Relaxed structures: Nb(110) on ZrN(001) (rock salt structure)

The metal film is strained to fit the substrate, and the learned potential PET-MAD placed it. DFT then relaxed the substrate's upper half and the film's two nearest planes, with the rest of the film rigid.

The substrate's slab alone (20 N and 20 Zr atoms), relaxed in r2SCAN+rVV10:
40
Lattice="3.2365 3.2365 0 -9.7096 6.4731 0 0 0 27.7085" pbc="T T F"
N 0 0 5.5
N -3.236 3.236 5.5
N 0 3.236 5.5
N -6.473 6.473 5.5
N -3.236 6.472 5.5
Zr -1.618 1.618 5.649
Zr 1.618 1.618 5.649
Zr -4.855 4.854 5.649
Zr -1.618 4.854 5.649
Zr -4.855 8.091 5.649
Zr 0 0 7.828
N -1.618 1.618 7.828
N 1.618 1.618 7.828
Zr -3.236 3.236 7.828
Zr 0 3.236 7.828
N -4.855 4.855 7.828
N -1.618 4.855 7.828
Zr -6.473 6.473 7.828
Zr -3.236 6.473 7.828
N -4.855 8.091 7.828
N 0 0 10.146
Zr -1.619 1.618 10.118
Zr 1.618 1.618 10.118
N -3.237 3.236 10.146
N 0 3.236 10.146
Zr -4.855 4.854 10.118
Zr -1.618 4.854 10.118
N -6.473 6.473 10.146
N -3.237 6.473 10.146
Zr -4.855 8.091 10.118
Zr 0 0 12.314
Zr -3.237 3.236 12.314
Zr 0 3.236 12.314
Zr -6.473 6.473 12.314
Zr -3.237 6.473 12.314
N -1.619 1.618 12.46
N 1.618 1.618 12.46
N -4.855 4.854 12.46
N -1.619 4.854 12.46
N -4.855 8.091 12.46

The strained film alone (28 Nb atoms), relaxed in r2SCAN+rVV10:
28
Lattice="3.2365 3.2365 0 -9.7096 6.4731 0 0 0 27.7085" pbc="T T F"
Nb -3.223 2.296 14.637
Nb -0.449 2.758 14.637
Nb 2.325 3.221 14.637
Nb -5.535 4.608 14.637
Nb -2.761 5.07 14.637
Nb -7.847 6.92 14.637
Nb -5.073 7.382 14.637
Nb 0.705 1.603 16.917
Nb -4.381 3.453 16.917
Nb -1.606 3.915 16.917
Nb 1.168 4.378 16.917
Nb -6.692 5.765 16.917
Nb -3.918 6.227 16.917
Nb -6.23 8.539 16.917
Nb -3.225 2.299 19.288
Nb -0.451 2.761 19.288
Nb 2.323 3.223 19.288
Nb -5.537 4.61 19.288
Nb -2.763 5.073 19.288
Nb -7.849 6.922 19.288
Nb -5.074 7.385 19.288
Nb 0.705 1.605 21.619
Nb -4.381 3.455 21.619
Nb -1.607 3.917 21.619
Nb 1.167 4.379 21.619
Nb -6.693 5.766 21.619
Nb -3.919 6.229 21.619
Nb -6.23 8.54 21.619
